Relaxed structures: MoPd8

In MoPd8, every Pd atom was replaced by Co, Zn or Au. Each began in the structure of MoPd8, and the atoms and the lattice relaxed within its symmetry.

MoCo8 (I4/mmm), spin-polarized, relaxed in HSE06:
{"group": "I4/mmm", "cell": {"a": 7.7, "c": 3.731}, "sites": [["Co", "8h", 0.1702, 0.1702, 0.5], ["Co", "8i", 0, 0.3391, 0], ["Mo", "2a", 0, 0, 0]]}

MoZn8 (I4/mmm), relaxed in PBEsol:
{"group": "I4/mmm", "cell": {"a": 8.159, "c": 3.748}, "sites": [["Mo", "2a", 0, 0, 0], ["Zn", "8h", 0.1706, 0.1706, 0.5], ["Zn", "8i", 0, 0.3359, 0]]}

MoZn8 (I4/mmm), relaxed in HSE06:
{"group": "I4/mmm", "cell": {"a": 8.309, "c": 3.8}, "sites": [["Mo", "2a", 0, 0, 0], ["Zn", "8h", 0.1689, 0.1689, 0.5], ["Zn", "8i", 0, 0.3345, 0]]}

MoAu8 (I4/mmm), spin-polarized, relaxed in r2SCAN (doubtful: two programs disagree under PBEsol):
{"group": "I4/mmm", "cell": {"a": 8.705, "c": 4.188}, "sites": [["Au", "8h", 0.1647, 0.1647, 0.5], ["Au", "8i", 0, 0.3319, 0], ["Mo", "2a", 0, 0, 0]]}

MoAu8 (I4/mmm), spin-polarized, relaxed in HSE06:
{"group": "I4/mmm", "cell": {"a": 8.703, "c": 4.208}, "sites": [["Au", "8h", 0.1654, 0.1654, 0.5], ["Au", "8i", 0, 0.3325, 0], ["Mo", "2a", 0, 0, 0]]}

MoZn8 (I4/mmm), held on the lattice of MoPd8, relaxed in r2SCAN:
{"group": "I4/mmm", "cell": {"a": 8.263, "c": 3.919}, "sites": [["Mo", "2a", 0, 0, 0], ["Zn", "8h", 0.1694, 0.1694, 0.5], ["Zn", "8i", 0, 0.3357, 0]]}

MoZn8 (I4/mmm), held on the lattice of MoPd8, relaxed in PBEsol:
{"group": "I4/mmm", "cell": {"a": 8.21, "c": 3.88}, "sites": [["Mo", "2a", 0, 0, 0], ["Zn", "8h", 0.1692, 0.1692, 0.5], ["Zn", "8i", 0, 0.3355, 0]]}

MoZn8 (I4/mmm), held on the lattice of MoPd8, relaxed in HSE06:
{"group": "I4/mmm", "cell": {"a": 8.231, "c": 3.93}, "sites": [["Mo", "2a", 0, 0, 0], ["Zn", "8h", 0.1686, 0.1686, 0.5], ["Zn", "8i", 0, 0.3348, 0]]}
